Relaxed crystal structures

In5Se (C2/m), relaxed in r2SCAN+rVV10:
{"group": "C2/m", "cell": {"a": 12.402, "b": 3.801, "c": 7.958, "beta": 120.83}, "sites": [["In", "2a", 0, 0, 0], ["In", "4i", 0.1554, 0, 0.8081], ["In", "4i", 0.3419, 0, 0.6662], ["Se", "2d", 0, 0.5, 0.5]]}

CsNi3In5 (P6/mmm), relaxed in r2SCAN+rVV10:
{"group": "P6/mmm", "cell": {"a": 5.132, "c": 10.046}, "sites": [["Cs", "1a", 0, 0, 0], ["Ni", "3g", 0.5, 0, 0.5], ["In", "1b", 0, 0, 0.5], ["In", "4h", "1/3", "2/3", 0.2812]]}

KNi3In4 (R-3m), relaxed in r2SCAN+rVV10:
{"group": "R-3m", "cell": {"a": 5.201, "c": 43.334}, "sites": [["K", "6c", 0, 0, 0.1444], ["Ni", "18h", 0.4998, 0.5002, 0.0495], ["In", "6c", 0, 0, 0.0503], ["In", "6c", 0, 0, 0.3333], ["In", "6c", 0, 0, 0.4335], ["In", "6c", 0, 0, 0.2335]]}

CsNi3In4 (R-3m), relaxed in r2SCAN+rVV10:
{"group": "R-3m", "cell": {"a": 5.213, "c": 46.98}, "sites": [["Cs", "6c", 0, 0, 0.1414], ["Ni", "18h", 0.5001, 0.4999, 0.0456], ["In", "6c", 0, 0, 0.0467], ["In", "6c", 0, 0, 0.3334], ["In", "6c", 0, 0, 0.4253], ["In", "6c", 0, 0, 0.2413]]}

RbNi3In4 (R-3m), relaxed in r2SCAN+rVV10:
{"group": "R-3m", "cell": {"a": 5.21, "c": 44.671}, "sites": [["Rb", "6c", 0, 0, 0.144], ["Ni", "18h", 0.4998, 0.5002, 0.048], ["In", "6c", 0, 0, 0.0489], ["In", "6c", 0, 0, 0.3333], ["In", "6c", 0, 0, 0.4303], ["In", "6c", 0, 0, 0.2366]]}

Rb2Ni9In11 (R-3m), relaxed in r2SCAN+rVV10:
{"group": "R-3m", "cell": {"a": 5.203, "c": 57.729}, "sites": [["Rb", "6c", 0, 0, 0.1489], ["Ni", "9e", 0.5, 0, 0], ["Ni", "18h", 0.5, 0.5, 0.0745], ["In", "3a", 0, 0, 0], ["In", "6c", 0, 0, 0.0752], ["In", "6c", 0, 0, 0.3707], ["In", "6c", 0, 0, 0.296], ["In", "6c", 0, 0, 0.4458], ["In", "6c", 0, 0, 0.221]]}

KZr2In3 (I4/mmm), relaxed in r2SCAN+rVV10:
{"group": "I4/mmm", "cell": {"a": 4.414, "c": 37.975}, "sites": [["K", "4e", 0, 0, 0.194], ["Zr", "4e", 0, 0, 0.0581], ["Zr", "4e", 0, 0, 0.4423], ["In", "4c", 0, 0.5, 0], ["In", "8g", 0, 0.5, 0.1169]]}

NaZr2In3 (P4/mmm), relaxed in r2SCAN+rVV10:
{"group": "P4/mmm", "cell": {"a": 3.148, "c": 13.805}, "sites": [["Na", "1a", 0, 0, 0], ["Zr", "2g", 0, 0, 0.3427], ["In", "1d", 0.5, 0.5, 0.5], ["In", "2h", 0.5, 0.5, 0.1812]]}

CsRbNi9In11 (R3m), relaxed in r2SCAN+rVV10:
{"group": "R3m", "cell": {"a": 5.203, "c": 58.983}, "sites": [["Rb", "3a", 0, 0, 0.1453], ["Cs", "3a", 0, 0, 0.8503], ["Ni", "9b", 0.5004, 0.4996, 0], ["Ni", "9b", 0.4995, 0.5005, 0.0729], ["Ni", "9b", 0.4996, 0.5004, 0.9271], ["In", "3a", 0, 0, 0], ["In", "3a", 0, 0, 0.0735], ["In", "3a", 0, 0, 0.9262], ["In", "3a", 0, 0, 0.3698], ["In", "3a", 0, 0, 0.2968], ["In", "3a", 0, 0, 0.7033], ["In", "3a", 0, 0, 0.63], ["In", "3a", 0, 0, 0.4435], ["In", "3a", 0, 0, 0.2232], ["In", "3a", 0, 0, 0.7765], ["In", "3a", 0, 0, 0.5568]]}

CsRbNi12In14 (R3m), relaxed in r2SCAN+rVV10:
{"group": "R3m", "cell": {"a": 5.205, "c": 71.641}, "sites": [["Rb", "3a", 0, 0, 0.1494], ["Cs", "3a", 0, 0, 0.8472], ["Ni", "9b", 0.5001, 0.4999, 0.03], ["Ni", "9b", 0.5, 0.5, 0.97], ["Ni", "9b", 0.4997, 0.5003, 0.09], ["Ni", "9b", 0.4999, 0.5001, 0.91], ["In", "3a", 0, 0, 0.03], ["In", "3a", 0, 0, 0.97], ["In", "3a", 0, 0, 0.0905], ["In", "3a", 0, 0, 0.9093], ["In", "3a", 0, 0, 0.3333], ["In", "3a", 0, 0, 0.6667], ["In", "3a", 0, 0, 0.3934], ["In", "3a", 0, 0, 0.2732], ["In", "3a", 0, 0, 0.7268], ["In", "3a", 0, 0, 0.6065], ["In", "3a", 0, 0, 0.454], ["In", "3a", 0, 0, 0.2128], ["In", "3a", 0, 0, 0.787], ["In", "3a", 0, 0, 0.5463]]}

CsRbNi12In14 (P-3m1), relaxed in r2SCAN+rVV10:
{"group": "P-3m1", "cell": {"a": 5.204, "c": 47.806}, "sites": [["Rb", "2d", "1/3", "2/3", 0.0215], ["Cs", "2d", "1/3", "2/3", 0.4749], ["Ni", "6i", 0.8335, 0.1665, 0.1111], ["Ni", "6i", 0.8332, 0.1668, 0.201], ["Ni", "6i", 0.8334, 0.1666, 0.291], ["Ni", "6i", 0.8332, 0.1668, 0.3809], ["In", "2d", "1/3", "2/3", 0.1102], ["In", "2d", "1/3", "2/3", 0.201], ["In", "2d", "1/3", "2/3", 0.291], ["In", "2d", "1/3", "2/3", 0.382], ["In", "2c", 0, 0, 0.0653], ["In", "2c", 0, 0, 0.1559], ["In", "2c", 0, 0, 0.246], ["In", "2c", 0, 0, 0.3362], ["In", "2c", 0, 0, 0.4265], ["In", "2d", "1/3", "2/3", 0.9346], ["In", "2d", "1/3", "2/3", 0.8442], ["In", "2d", "1/3", "2/3", 0.754], ["In", "2d", "1/3", "2/3", 0.6639], ["In", "2d", "1/3", "2/3", 0.5733]]}

CsRbNi12In14 (P2/m), relaxed in r2SCAN+rVV10:
{"group": "P2/m", "cell": {"a": 9.014, "b": 5.208, "c": 24.085, "beta": 97.36}, "sites": [["Rb", "2m", 0.8501, 0, 0.0512], ["Cs", "2n", 0.34, 0.5, 0.0427], ["Ni", "2n", 0.9076, 0.5, 0.2303], ["Ni", "2m", 0.408, 0, 0.23], ["Ni", "4o", 0.1577, 0.2503, 0.2301], ["Ni", "4o", 0.6576, 0.2498, 0.2302], ["Ni", "2n", 0.9692, 0.5, 0.4101], ["Ni", "2m", 0.4691, 0, 0.41], ["Ni", "4o", 0.2192, 0.2498, 0.41], ["Ni", "4o", 0.7192, 0.25, 0.4101], ["In", "2m", 0.2099, 0, 0.1388], ["In", "2m", 0.5438, 0, 0.1383], ["In", "2n", 0.7093, 0.5, 0.1389], ["In", "2n", 0.0423, 0.5, 0.1388], ["In", "2m", 0.9072, 0, 0.2287], ["In", "2n", 0.407, 0.5, 0.2281], ["In", "2m", 0.2714, 0, 0.3195], ["In", "2m", 0.605, 0, 0.3197], ["In", "2n", 0.7715, 0.5, 0.3197], ["In", "2n", 0.1051, 0.5, 0.3197], ["In", "2m", 0.9692, 0, 0.4101], ["In", "2n", 0.4692, 0.5, 0.41], ["In", "2m", 0.3333, 0, 0.5], ["In", "2n", 0.8332, 0.5, 0.5]]}
